Relaxed crystal structures

LuPd (Pnma), relaxed in r2SCAN:
{"group": "Pnma", "cell": {"a": 6.746, "b": 4.527, "c": 5.436}, "sites": [["Lu", "4c", 0.1833, 0.25, 0.1448], ["Pd", "4c", 0.0402, 0.25, 0.6557]]}

LuPd (P4/nmm), relaxed in r2SCAN:
{"group": "P4/nmm", "origin": 1, "cell": {"a": 3.827, "c": 5.887}, "sites": [["Lu", "2c", 0, 0.5, 0.1947], ["Pd", "2c", 0, 0.5, 0.6833]]}

LuRhPd2 (P4/mmm), relaxed in r2SCAN:
{"group": "P4/mmm", "cell": {"a": 4.018, "c": 4.035}, "sites": [["Lu", "1a", 0, 0, 0], ["Rh", "1c", 0.5, 0.5, 0], ["Pd", "2e", 0, 0.5, 0.5]]}

CaLuPd2 (P4/mmm), relaxed in r2SCAN:
{"group": "P4/mmm", "cell": {"a": 3.452, "c": 20.949}, "sites": [["Lu", "1a", 0, 0, 0], ["Lu", "2g", 0, 0, 0.1617], ["Ca", "2g", 0, 0, 0.3307], ["Ca", "1b", 0, 0, 0.5], ["Pd", "2h", 0.5, 0.5, 0.079], ["Pd", "2h", 0.5, 0.5, 0.2338], ["Pd", "2h", 0.5, 0.5, 0.4148]]}

Ca2Pd2H (I4/mmm), relaxed in r2SCAN:
{"group": "I4/mmm", "cell": {"a": 5.083, "c": 6.866}, "sites": [["H", "2a", 0, 0, 0], ["Pd", "4e", 0, 0, 0.2681], ["Ca", "4c", 0, 0.5, 0]]}

LuZrPd2 (P4/nmm), relaxed in r2SCAN:
{"group": "P4/nmm", "origin": 1, "cell": {"a": 3.399, "c": 26.817}, "sites": [["Zr", "2c", 0, 0.5, 0.0373], ["Pd", "2c", 0, 0.5, 0.9031], ["Lu", "2c", 0, 0.5, 0.1644], ["Pd", "2c", 0, 0.5, 0.7721], ["Lu", "2c", 0, 0.5, 0.2927], ["Pd", "2c", 0, 0.5, 0.6394], ["Zr", "2c", 0, 0.5, 0.42], ["Pd", "2c", 0, 0.5, 0.5292]]}

LuZrPd2 (P4/mmm), relaxed in r2SCAN:
{"group": "P4/mmm", "cell": {"a": 3.374, "c": 6.829}, "sites": [["Lu", "1a", 0, 0, 0], ["Zr", "1b", 0, 0, 0.5], ["Pd", "2h", 0.5, 0.5, 0.27]]}

LuZrPd2 (Pmmn), relaxed in r2SCAN:
{"group": "Pmmn", "origin": 1, "cell": {"a": 3.47, "b": 4.481, "c": 10.229}, "sites": [["Zr", "2a", 0, 0, 0.8912], ["Pd", "2a", 0, 0, 0.1534], ["Lu", "2b", 0, 0.5, 0.6124], ["Pd", "2b", 0, 0.5, 0.3294]]}
